Relaxed structures from a DFT study of a Si dangling bond (backed by three Si) near the interface of SiO2 on Si0.75Ge0.25(001) strained to Si

They can include metastable forms and reference structures, such as a clean host or a free molecule. Learned potentials proposed many of the starting structures, and made any amorphous part.

A reaction's end (Ge20H7O69Si113, charge +1), relaxed in r2SCAN:
209
Lattice="10.8886 0 0 0 10.8886 0 0.5327 0.1803 30.2467" pbc="T T T"
O 2.839 8.194 0.15
O 8.335 2.722 0.24
Si 4.393 4.122 0.646
Si 1.675 7.116 0.617
Si 3.955 9.317 0.638
Si 1.306 1.27 0.697
Si 7.265 1.568 0.76
Si 9.461 3.774 0.843
Si 7.508 7.398 0.848
Si 9.187 9.126 0.768
Si 2.816 5.42 1.86
Si 2.843 0.037 1.972
Si 5.691 2.77 2.042
Si 8.354 5.507 2.002
Si 0.122 8.211 1.991
Si 5.586 8.204 1.961
Si 8.305 10.861 2.102
Si 0.078 2.606 2.166
Si 4.226 1.406 3.326
Si 1.512 4.07 3.329
Si 4.217 6.77 3.275
Si 7.002 4.144 3.408
Si 9.725 6.813 3.398
Si 1.491 9.563 3.361
Si 6.872 9.554 3.417
Si 9.636 1.286 3.519
Si 2.889 2.76 4.718
Si 2.885 8.173 4.667
Si 8.312 8.19 4.724
Si 8.325 2.754 4.783
Ge 0.157 5.409 4.777
Ge 5.546 5.445 4.759
Ge 5.52 10.914 4.793
Ge 0.139 10.828 4.851
Ge 1.552 6.835 6.143
Si 4.168 9.502 6.149
Ge 1.533 1.399 6.162
Ge 6.945 1.409 6.182
Si 4.201 4.076 6.167
Si 9.67 4.059 6.189
Ge 6.958 6.842 6.156
Si 9.625 9.482 6.2
Si 8.314 5.43 7.532
Si 5.555 8.195 7.537
Si 11.016 8.154 7.541
Si 2.856 10.874 7.54
Si 0.136 2.726 7.567
Si 5.56 2.755 7.557
Si 2.881 5.445 7.553
Si 8.304 10.886 7.556
Si 4.196 1.38 8.88
Si 9.648 1.37 8.927
Si 1.522 4.07 8.904
Si 6.958 4.084 8.909
Si 4.216 6.831 8.919
Si 9.662 6.791 8.891
Si 1.488 9.515 8.897
Si 6.926 9.536 8.904
Si 8.303 8.161 10.229
Si 2.89 2.738 10.279
Si 8.308 2.745 10.301
Ge 5.581 5.438 10.301
Ge 11.011 5.403 10.282
Si 2.859 8.199 10.284
Ge 5.533 10.909 10.279
Ge 11.004 10.859 10.306
Ge 1.54 1.372 11.691
Ge 6.898 1.416 11.712
Si 4.225 4.068 11.703
Si 9.662 4.062 11.715
Ge 1.521 6.791 11.682
Ge 6.984 6.831 11.707
Si 9.603 9.472 11.655
Si 4.172 9.567 11.692
Si 10.942 8.101 13.016
Si 5.561 8.235 13.007
Si 8.229 10.822 12.995
Si 11.043 2.717 13.06
Si 2.915 5.43 13.078
Si 8.341 5.43 13.107
Si 2.864 10.903 13.145
Si 5.542 2.781 13.17
Si 9.608 1.287 14.262
Si 1.422 9.429 14.323
Si 1.557 4.056 14.42
Si 4.269 6.887 14.381
Si 6.884 9.527 14.437
Si 6.981 4.133 14.513
Si 9.654 6.797 14.509
Si 4.188 1.42 14.569
Si 10.9 10.749 15.595
Si 8.377 2.65 15.715
Si 2.805 8.158 15.711
Ge 11.093 5.408 15.832
Ge 5.768 5.737 15.847
Si 8.279 8.219 15.809
Ge 5.584 10.919 15.911
Si 3.026 2.97 15.956
O 1.079 0.889 16.298
Si 10.08 3.612 16.997
Si 4.205 4.603 17.09
Si 1.814 6.576 17.138
Si 3.958 9.618 17.097
Si 9.421 9.756 17.108
Si 7.3 1.16 17.164
Si 0.815 1.997 17.452
O 2.321 2.618 17.458
Ge 6.941 7.178 17.497
O 3.029 5.608 17.664
O 8.371 10.904 17.663
H 3.032 10.541 17.811
O 5.015 3.978 18.357
H 9.651 3.978 18.36
O 9.992 8.968 18.433
O 6.799 2.005 18.471
O 1.105 7.215 18.459
Si 5.349 8.571 18.603
O 11.211 1.183 18.766
Si 6.315 3.407 19.116
O 7.545 4.473 19.159
O 9.586 6.415 19.202
Si 10.627 7.671 19.18
Si 8.004 6.028 19.376
O 5.947 9.859 19.457
O 4.764 7.539 19.752
Si 10.904 1.229 20.346
O 5.832 3.129 20.621
O 9.31 1.177 20.697
O 11.02 8.133 20.684
O 0.643 2.606 20.883
Si 5.622 10.427 20.943
O 4.623 0.804 20.989
O 7.73 6.334 20.969
O 0.672 10.779 21.001
O 3.234 2.982 21.243
Si 4.55 7.691 21.352
Si 4.693 2.354 21.455
O 1.565 4.983 21.589
Si 10.893 9.44 21.626
O 7.006 10.928 21.591
O 3.021 7.29 21.694
Si 8.569 0.271 21.828
Si 1.75 3.362 21.769
O 4.911 9.22 21.77
O 9.31 9.72 21.871
O 5.498 6.698 22.201
Si 6.988 6.12 22.392
Si 2.315 6.084 22.501
O 6.954 4.568 22.878
O 5.186 2.522 22.997
O 0.711 9.158 23.047
O 8.735 1 23.26
O 1.473 2.87 23.284
O 3.465 5.25 23.29
O 1.348 6.685 23.643
O 7.68 6.969 23.599
Si 6.172 3.503 23.824
H 1.938 3.295 24.011
Si 0.648 8.029 24.189
O 10.026 7.632 24.543
Si 8.092 1.24 24.708
O 7.188 2.583 24.686
Si 3.893 5.147 24.827
O 5.291 4.352 24.897
Si 8.545 7.214 24.928
O 7.211 10.823 25.148
O 2.688 4.295 25.517
O 4.051 6.606 25.499
O 1.34 8.577 25.528
O 9.327 1.484 25.733
O 8.593 5.801 25.786
O 7.956 8.371 25.904
O 5.447 8.859 25.926
H 2.801 10.588 26.044
Si 6.896 9.579 26.138
O 0.739 2.764 26.45
Si 4.537 7.691 26.59
Si 2.13 9.432 26.645
Si 2.054 3.622 26.836
Si 10.147 2.239 26.885
Si 9.052 5.188 27.184
O 9.289 3.607 27.253
O 3.257 8.41 27.268
O 3.199 2.688 27.485
O 5.487 4.107 27.637
O 6.947 10.175 27.65
O 5.42 6.83 27.689
O 1.092 9.964 27.772
O 1.699 4.813 27.864
O 10.241 6.041 27.866
O 5.384 1.427 27.97
O 10.336 1.184 28.099
Si 4.625 2.821 28.22
O 7.695 5.532 28.238
Si 5.95 5.471 28.342
Si 6.182 0.224 28.725
Si 0.623 5.558 28.801
Si 11.024 10.765 28.799
H 7.954 6.24 28.925
O 9.924 9.737 29.416
O 1.374 6.78 29.524
O 5.137 10.187 29.542
H 7.787 7.394 29.61
O 7.25 0.95 29.686
O 4.423 3.184 29.783
O 10.878 4.496 29.821
H 2.374 2.375 29.938
O 5.736 5.423 29.932
O 0.96 0.348 30.099

A reaction's end (Ge20H7O69Si113, charge +1), relaxed in r2SCAN:
209
Lattice="10.8886 0 0 0 10.8886 0 0.5327 0.1803 30.2467" pbc="T T T"
H 5.575 6.021 0.126
O 2.848 8.176 0.149
O 8.33 2.722 0.239
Si 1.662 7.11 0.588
Si 3.949 9.318 0.637
Si 1.289 1.268 0.71
Si 7.269 1.563 0.746
Si 4.328 4.045 0.74
Si 9.174 9.134 0.743
Si 9.457 3.78 0.833
Si 7.498 7.395 0.804
Si 2.79 5.434 1.882
Si 2.831 0.031 1.974
Si 8.345 5.515 1.989
Si 0.108 8.203 1.969
Si 5.586 8.207 1.963
Si 5.709 2.744 2.074
Si 8.298 10.857 2.097
Si 0.054 2.601 2.172
Si 4.214 1.389 3.339
Si 1.498 4.052 3.34
Si 4.218 6.773 3.285
Si 7.009 4.154 3.414
Si 9.719 6.807 3.389
Si 1.477 9.551 3.353
Si 6.873 9.552 3.422
Si 9.624 1.277 3.525
Si 2.885 2.753 4.726
Si 2.871 8.17 4.668
Si 8.312 8.184 4.723
Si 8.319 2.749 4.789
Ge 0.15 5.409 4.777
Ge 5.543 5.441 4.766
Ge 0.131 10.819 4.85
Ge 5.519 10.905 4.802
Ge 1.546 6.83 6.147
Ge 1.525 1.391 6.163
Ge 6.94 1.407 6.188
Si 4.197 4.072 6.172
Si 9.666 4.055 6.19
Ge 6.956 6.841 6.158
Si 4.16 9.496 6.151
Si 9.62 9.476 6.204
Si 8.311 5.427 7.533
Si 5.551 8.192 7.539
Si 11.011 8.151 7.544
Si 2.851 10.87 7.543
Si 11.021 2.723 7.568
Si 5.555 2.753 7.562
Si 2.877 5.443 7.556
Si 8.301 10.883 7.558
Si 4.191 1.377 8.883
Si 9.645 1.368 8.928
Si 1.518 4.067 8.905
Si 6.955 4.082 8.912
Si 4.213 6.828 8.922
Si 9.659 6.788 8.893
Si 1.484 9.512 8.9
Si 6.921 9.534 8.906
Si 8.3 8.16 10.229
Si 2.887 2.736 10.281
Si 8.306 2.744 10.303
Ge 5.58 5.437 10.303
Ge 11.009 5.401 10.283
Si 2.857 8.198 10.286
Ge 5.53 10.908 10.281
Ge 11.002 10.858 10.308
Ge 1.538 1.371 11.692
Ge 6.895 1.416 11.712
Si 4.223 4.066 11.704
Si 9.661 4.062 11.716
Ge 1.519 6.79 11.684
Ge 6.982 6.831 11.709
Si 9.6 9.471 11.655
Si 4.17 9.565 11.694
Si 10.94 8.102 13.015
Si 5.561 8.235 13.008
Si 8.226 10.822 12.994
Si 11.043 2.717 13.06
Si 2.915 5.431 13.078
Si 8.34 5.43 13.108
Si 2.863 10.903 13.145
Si 5.541 2.782 13.171
Si 9.606 1.288 14.258
Si 1.422 9.428 14.322
Si 1.559 4.057 14.42
Si 4.271 6.885 14.382
Si 6.883 9.529 14.438
Si 6.979 4.135 14.514
Si 9.652 6.8 14.509
Si 4.188 1.42 14.57
Si 10.9 10.752 15.591
Si 8.377 2.651 15.711
Si 2.808 8.159 15.708
Ge 11.094 5.413 15.828
Si 8.279 8.223 15.811
Ge 5.772 5.741 15.852
Ge 5.583 10.919 15.914
Si 3.031 2.974 15.955
O 1.08 0.899 16.284
Si 10.08 3.618 16.99
Si 4.211 4.604 17.095
Si 1.818 6.577 17.133
Si 3.957 9.616 17.1
Si 9.424 9.761 17.107
Si 7.301 1.164 17.163
Si 0.814 2.005 17.44
O 2.322 2.622 17.454
Ge 6.942 7.186 17.502
O 3.031 5.608 17.66
O 8.371 10.907 17.66
H 3.025 10.541 17.803
O 5.02 3.983 18.363
H 9.651 3.983 18.353
O 1.11 7.222 18.45
O 9.997 8.973 18.429
O 6.805 2.014 18.465
Si 5.344 8.574 18.614
O 11.201 1.191 18.748
Si 6.324 3.414 19.12
O 7.551 4.482 19.158
O 9.595 6.422 19.195
Si 10.635 7.678 19.178
Si 8.013 6.036 19.377
O 5.935 9.868 19.46
O 4.766 7.539 19.762
Si 10.918 1.241 20.334
O 5.851 3.127 20.624
O 9.328 1.185 20.7
O 11.038 8.144 20.675
O 0.665 2.619 20.858
O 4.646 0.807 21.026
O 7.741 6.351 20.964
Si 5.637 10.425 20.957
O 0.702 10.791 20.971
O 3.254 2.991 21.236
Si 4.562 7.685 21.366
Si 4.71 2.364 21.468
O 1.577 4.985 21.6
Si 10.935 9.456 21.615
O 7.036 10.906 21.582
O 3.034 7.287 21.714
Si 8.594 0.273 21.832
Si 1.768 3.364 21.762
O 4.93 9.213 21.782
O 9.357 9.735 21.884
O 5.512 6.686 22.204
Si 7.013 6.13 22.396
Si 2.317 6.086 22.522
O 6.996 4.573 22.868
O 5.196 2.557 23.009
O 0.794 9.181 23.015
O 8.737 1.013 23.259
O 1.487 2.847 23.267
O 3.461 5.251 23.317
O 1.335 6.695 23.647
O 7.701 6.987 23.593
Si 6.204 3.527 23.826
H 1.967 3.239 24.002
Si 0.669 8.068 24.17
O 10.023 7.761 24.49
Si 8.09 1.237 24.709
O 7.2 2.59 24.691
Si 3.913 5.141 24.847
O 5.345 4.404 24.896
Si 8.582 7.24 24.918
O 7.193 10.823 25.127
O 2.758 4.226 25.537
O 4.026 6.601 25.53
O 1.369 8.603 25.512
O 9.316 1.451 25.745
O 8.719 5.832 25.738
O 7.951 8.377 25.9
O 5.437 8.857 25.909
Si 6.887 9.579 26.12
H 2.806 10.622 26.059
O 0.759 2.706 26.371
Si 4.527 7.703 26.596
Si 2.136 9.456 26.643
Si 2.03 3.588 26.823
Si 10.159 2.246 26.856
O 9.367 3.627 27.211
Si 8.999 5.205 27.196
O 3.26 8.439 27.277
O 3.109 2.636 27.566
O 6.917 10.195 27.629
O 5.297 4.151 27.652
O 5.404 6.856 27.709
O 1.632 4.798 27.808
O 1.088 9.97 27.769
O 10.19 6.053 27.919
O 5.357 1.453 27.995
O 10.357 1.212 28.097
O 7.619 5.373 28.051
Si 4.551 2.819 28.24
Si 6.039 5.465 28.183
Si 6.165 0.234 28.716
Si 0.588 5.55 28.779
Si 11.024 10.785 28.786
O 9.913 9.767 29.405
O 1.395 6.753 29.498
O 5.128 10.194 29.546
H 7.699 7.295 29.623
O 7.239 0.949 29.682
O 4.415 3.19 29.816
O 10.922 4.482 29.848
O 5.745 5.419 29.899
H 2.364 2.393 29.975
O 0.964 0.346 30.097

A reaction's end (Ge20H7O69Si113, charge +1), relaxed in r2SCAN:
209
Lattice="10.8886 0 0 0 10.8886 0 0.5327 0.1803 30.2467" pbc="T T T"
O 8.319 2.703 0.245
O 2.823 8.193 0.152
Si 1.685 7.107 0.645
Si 3.946 9.318 0.637
Si 1.285 1.261 0.714
Si 4.41 4.116 0.659
Si 7.24 1.556 0.764
Si 7.463 7.371 0.773
Si 9.154 9.095 0.751
Si 9.426 3.758 0.863
Si 2.828 5.411 1.874
Si 5.588 8.201 1.947
Si 2.835 0.034 1.977
Si 8.329 5.519 1.984
Si 0.101 8.202 1.984
Si 5.687 2.763 2.065
Si 8.296 10.845 2.087
Si 0.062 2.602 2.177
Si 4.218 1.4 3.335
Si 1.505 4.067 3.333
Si 4.219 6.778 3.277
Si 7.005 4.143 3.41
Si 9.71 6.8 3.392
Si 6.863 9.547 3.412
Si 1.48 9.553 3.355
Si 9.618 1.274 3.517
Si 2.882 2.755 4.722
Si 2.879 8.171 4.666
Si 8.304 8.185 4.72
Si 8.32 2.75 4.787
Ge 0.148 5.407 4.776
Ge 5.544 5.444 4.758
Ge 0.13 10.822 4.846
Ge 5.518 10.908 4.793
Ge 1.546 6.833 6.141
Si 4.164 9.5 6.149
Ge 1.524 1.394 6.161
Ge 6.938 1.407 6.183
Si 4.197 4.076 6.166
Si 9.668 4.054 6.189
Ge 6.953 6.839 6.157
Si 9.617 9.476 6.198
Si 8.311 5.427 7.531
Si 5.551 8.193 7.537
Si 11.011 8.153 7.54
Si 2.852 10.872 7.54
Si 0.133 2.724 7.568
Si 5.555 2.755 7.557
Si 2.877 5.445 7.551
Si 8.3 10.884 7.554
Si 4.191 1.38 8.879
Si 9.644 1.368 8.926
Si 1.52 4.069 8.903
Si 6.955 4.083 8.909
Si 4.212 6.83 8.919
Si 9.659 6.79 8.89
Si 1.484 9.514 8.896
Si 6.922 9.535 8.903
Si 8.302 8.162 10.227
Si 2.889 2.739 10.279
Si 8.306 2.746 10.301
Ge 5.58 5.439 10.301
Ge 11.01 5.404 10.281
Si 2.857 8.2 10.284
Ge 5.53 10.91 10.278
Ge 11.002 10.86 10.305
Ge 1.539 1.373 11.69
Ge 6.895 1.417 11.711
Si 4.223 4.069 11.703
Si 9.662 4.064 11.714
Ge 1.519 6.793 11.683
Ge 6.983 6.833 11.706
Si 9.601 9.473 11.654
Si 4.171 9.568 11.692
Si 10.942 8.105 13.015
Si 5.562 8.238 13.006
Si 8.228 10.825 12.992
Si 11.045 2.72 13.058
Si 2.916 5.434 13.078
Si 8.341 5.433 13.105
Si 2.865 10.906 13.144
Si 5.541 2.784 13.17
Si 9.609 1.29 14.256
Si 1.425 9.432 14.323
Si 1.56 4.06 14.42
Si 4.272 6.889 14.381
Si 6.885 9.531 14.437
Si 6.981 4.137 14.511
Si 9.653 6.803 14.507
Si 4.189 1.423 14.57
Si 10.902 10.755 15.591
Si 8.379 2.655 15.708
Si 2.811 8.163 15.711
Ge 11.097 5.418 15.828
Si 8.281 8.226 15.811
Ge 5.772 5.741 15.85
Ge 5.586 10.923 15.913
Si 3.03 2.976 15.958
O 1.079 0.898 16.293
Si 10.079 3.624 16.988
Si 4.211 4.606 17.096
Si 1.821 6.581 17.134
Si 3.961 9.622 17.103
Si 9.425 9.764 17.106
Si 7.305 1.168 17.16
Si 0.811 2.011 17.441
O 2.32 2.626 17.458
Ge 6.941 7.188 17.501
O 3.033 5.611 17.665
O 8.374 10.91 17.663
H 3.031 10.546 17.811
O 5.021 3.988 18.368
H 9.649 3.987 18.351
O 9.999 8.98 18.433
O 6.811 2.018 18.465
O 1.114 7.226 18.454
Si 5.348 8.577 18.616
O 11.194 1.202 18.754
Si 6.328 3.417 19.117
O 7.554 4.487 19.167
O 9.598 6.429 19.204
Si 10.639 7.684 19.178
Si 8.015 6.043 19.375
O 5.95 9.863 19.472
O 4.761 7.546 19.766
Si 10.915 1.25 20.338
O 5.857 3.125 20.624
O 9.327 1.191 20.719
O 11.043 8.151 20.678
O 0.659 2.628 20.865
O 4.651 0.804 21.028
O 7.744 6.358 20.968
Si 5.645 10.423 20.965
O 0.703 10.801 20.976
O 3.255 2.99 21.222
Si 4.561 7.689 21.369
Si 4.711 2.363 21.459
O 1.586 4.988 21.605
Si 10.941 9.463 21.615
O 7.039 10.907 21.605
O 3.033 7.295 21.728
Si 8.597 0.274 21.847
Si 1.774 3.366 21.757
O 4.937 9.212 21.793
O 9.364 9.737 21.898
O 5.508 6.681 22.205
Si 7.008 6.127 22.389
Si 2.32 6.089 22.53
O 7.003 4.572 22.869
O 5.186 2.563 23.004
O 0.804 9.191 23.018
O 8.746 1.004 23.283
O 1.507 2.846 23.266
O 3.459 5.261 23.336
O 1.324 6.695 23.649
O 7.689 6.986 23.599
Si 6.197 3.528 23.819
H 2.012 3.229 23.989
Si 0.675 8.076 24.167
O 10.021 7.778 24.49
Si 8.072 1.232 24.718
O 7.188 2.587 24.688
O 5.354 4.412 24.891
Si 3.92 5.14 24.864
Si 8.576 7.266 24.903
O 7.189 10.808 25.132
O 2.766 4.199 25.531
O 1.355 8.592 25.527
O 4.011 6.588 25.567
O 8.763 5.856 25.743
O 9.274 1.478 25.781
O 7.967 8.377 25.927
O 5.446 8.827 25.926
H 2.805 10.617 26.042
Si 6.877 9.575 26.141
O 0.768 2.654 26.354
Si 4.536 7.68 26.639
Si 2.145 9.454 26.642
Si 2.027 3.557 26.802
Si 10.177 2.22 26.872
O 9.46 3.667 27.243
Si 8.877 5.148 27.164
O 3.259 8.44 27.284
O 3.08 2.655 27.612
O 6.911 10.204 27.639
O 5.26 4.164 27.655
O 1.522 4.807 27.716
O 5.394 6.851 27.753
O 1.087 9.965 27.763
O 5.338 1.458 27.975
O 7.57 5.354 28.037
O 10.135 6.12 27.985
O 10.354 1.193 28.112
H 9.955 7.074 28.056
Si 4.545 2.832 28.271
Si 5.972 5.459 28.337
Si 6.139 0.247 28.719
Si 11.027 10.76 28.805
Si 0.655 5.494 28.854
O 9.936 9.693 29.385
O 1.399 6.729 29.522
O 5.101 10.199 29.533
H 7.733 7.317 29.573
O 7.215 0.958 29.683
O 10.854 4.441 29.805
H 2.328 2.372 29.95
O 4.404 3.14 29.852
O 5.759 5.377 29.939
O 0.944 0.326 30.119

A reaction's end (Ge20H7O69Si113, charge +1), relaxed in r2SCAN:
209
Lattice="10.8886 0 0 0 10.8886 0 0.5327 0.1803 30.2467" pbc="T T T"
O 2.952 8.073 0.072
O 8.331 2.713 0.244
Si 1.696 7.078 0.596
Si 3.972 9.292 0.642
Si 1.284 1.265 0.717
Si 4.406 4.075 0.709
Si 9.161 9.1 0.749
Si 7.265 1.562 0.771
Si 9.46 3.767 0.842
Si 7.477 7.37 0.778
Si 2.821 5.401 1.878
Si 8.346 5.512 1.975
Si 0.137 8.208 1.952
Si 5.609 8.197 1.969
Si 2.828 10.898 1.963
Si 5.707 2.739 2.09
Si 8.308 10.842 2.099
Si 0.06 2.595 2.186
Si 4.226 1.369 3.332
Si 1.511 4.05 3.337
Si 4.222 6.769 3.277
Si 7.021 4.147 3.412
Si 9.736 6.8 3.367
Si 1.486 9.542 3.359
Si 6.878 9.549 3.426
Si 9.626 1.269 3.528
Si 2.893 2.738 4.717
Si 2.886 8.162 4.668
Si 8.328 8.178 4.71
Si 8.328 2.748 4.791
Ge 0.158 5.404 4.769
Ge 5.553 5.439 4.757
Ge 0.139 10.815 4.85
Ge 5.525 10.896 4.805
Ge 1.552 6.824 6.141
Ge 6.969 6.835 6.148
Ge 1.535 1.386 6.161
Ge 6.946 1.403 6.185
Si 4.207 4.065 6.16
Si 9.678 4.053 6.187
Si 4.17 9.489 6.153
Si 9.629 9.468 6.198
Si 2.887 5.435 7.545
Si 8.32 5.423 7.528
Si 0.133 8.146 7.54
Si 5.564 8.185 7.533
Si 2.86 10.865 7.541
Si 0.143 2.72 7.564
Si 5.564 2.75 7.557
Si 8.309 10.878 7.551
Si 4.2 1.375 8.878
Si 9.653 1.364 8.92
Si 1.529 4.063 8.9
Si 6.965 4.079 8.905
Si 4.223 6.821 8.912
Si 9.667 6.785 8.888
Si 1.493 9.507 8.895
Si 6.931 9.53 8.9
Si 8.311 8.157 10.224
Si 2.897 2.733 10.275
Si 8.315 2.74 10.295
Ge 5.589 5.433 10.296
Ge 11.019 5.398 10.276
Si 2.867 8.193 10.277
Ge 5.54 10.905 10.274
Ge 11.01 10.856 10.3
Si 9.609 9.47 11.648
Ge 1.547 1.367 11.684
Ge 6.904 1.413 11.706
Si 4.232 4.064 11.696
Si 9.67 4.059 11.707
Ge 1.528 6.788 11.677
Ge 6.991 6.828 11.7
Si 4.179 9.562 11.685
Si 10.951 8.103 13.008
Si 5.57 8.233 12.999
Si 8.237 10.82 12.988
Si 11.053 2.715 13.051
Si 2.926 5.429 13.07
Si 8.349 5.428 13.098
Si 2.873 10.9 13.137
Si 5.549 2.78 13.163
Si 9.618 1.287 14.251
Si 1.432 9.429 14.317
Si 1.569 4.055 14.408
Si 4.281 6.885 14.374
Si 6.891 9.526 14.43
Si 6.988 4.133 14.503
Si 9.659 6.801 14.496
Si 4.196 1.418 14.562
Si 10.909 10.751 15.586
Si 8.385 2.651 15.7
Si 2.821 8.161 15.703
Ge 11.106 5.417 15.809
Ge 5.782 5.738 15.843
Si 8.284 8.219 15.803
Si 3.038 2.973 15.946
Ge 5.593 10.919 15.905
O 1.083 0.892 16.297
Si 10.085 3.63 16.97
Si 4.221 4.601 17.083
Si 1.83 6.574 17.118
Si 3.968 9.62 17.095
Si 9.429 9.758 17.093
Si 7.313 1.162 17.152
Si 0.814 2.02 17.43
O 2.326 2.628 17.446
Ge 6.947 7.182 17.498
O 3.041 5.605 17.652
O 8.381 10.905 17.654
H 3.039 10.545 17.802
H 9.661 3.993 18.335
O 5.029 3.98 18.355
O 1.117 7.211 18.436
O 10.006 8.97 18.417
O 6.816 2.009 18.459
Si 5.352 8.573 18.609
O 11.185 1.238 18.751
Si 6.334 3.41 19.107
O 7.562 4.478 19.155
O 9.602 6.422 19.199
Si 10.645 7.675 19.16
Si 8.019 6.033 19.373
O 5.959 9.857 19.465
O 4.754 7.549 19.76
Si 10.911 1.272 20.335
O 5.86 3.122 20.614
O 9.325 1.215 20.722
O 11.063 8.148 20.653
O 0.663 2.64 20.882
O 0.699 10.812 20.944
O 4.643 0.803 21.001
O 7.748 6.338 20.966
Si 5.645 10.427 20.952
O 3.259 3.001 21.217
Si 4.711 2.358 21.443
Si 4.564 7.693 21.363
Si 10.937 9.468 21.573
O 7.032 10.929 21.595
O 1.599 4.988 21.662
O 3.039 7.299 21.736
Si 8.598 0.27 21.829
Si 1.784 3.363 21.779
O 4.941 9.217 21.787
O 9.353 9.727 21.826
O 5.513 6.686 22.195
Si 7.009 6.124 22.391
Si 2.327 6.11 22.563
O 6.979 4.569 22.874
O 5.183 2.544 22.989
O 0.795 9.213 22.979
O 8.771 0.948 23.286
O 1.538 2.815 23.279
O 3.477 5.32 23.395
O 7.689 6.982 23.595
O 1.328 6.733 23.669
Si 6.198 3.498 23.81
H 1.994 3.22 24.022
Si 0.649 8.117 24.142
O 9.998 7.834 24.45
Si 8.09 1.207 24.713
O 7.199 2.553 24.654
O 5.342 4.337 24.912
Si 3.926 5.088 24.906
Si 8.589 7.248 24.903
O 7.181 10.793 25.13
O 1.343 8.671 25.481
O 2.742 4.191 25.554
O 8.797 5.845 25.707
O 4.116 6.502 25.697
O 9.28 1.452 25.782
O 7.942 8.353 25.918
O 5.449 8.813 26.008
H 2.784 10.679 26.066
Si 6.907 9.573 26.156
O 0.695 2.734 26.415
Si 4.438 7.744 26.631
Si 2.063 9.534 26.627
Si 10.092 2.275 26.9
Si 1.987 3.593 26.853
O 9.272 3.651 27.238
Si 8.954 5.242 27.194
O 3.174 8.482 27.269
O 3.059 2.647 27.611
O 6.929 10.217 27.644
O 5.227 4.181 27.674
O 1.015 10.037 27.738
O 1.592 4.849 27.778
O 7.504 5.516 27.91
O 5.323 1.454 27.988
O 10.126 6.056 27.979
O 5.156 6.919 28.039
O 10.286 1.252 28.147
Si 4.512 2.817 28.281
Si 6.008 5.383 28.403
Si 6.15 0.252 28.727
Si 0.557 5.555 28.799
Si 10.969 10.818 28.809
H 4.783 7.307 28.867
O 9.884 9.772 29.411
O 1.389 6.747 29.509
O 5.13 10.159 29.522
H 7.704 7.325 29.587
O 7.206 0.974 29.696
O 10.933 4.449 29.845
O 4.414 3.133 29.862
H 2.348 2.393 29.983
O 5.802 5.339 29.989
O 0.95 0.353 30.095
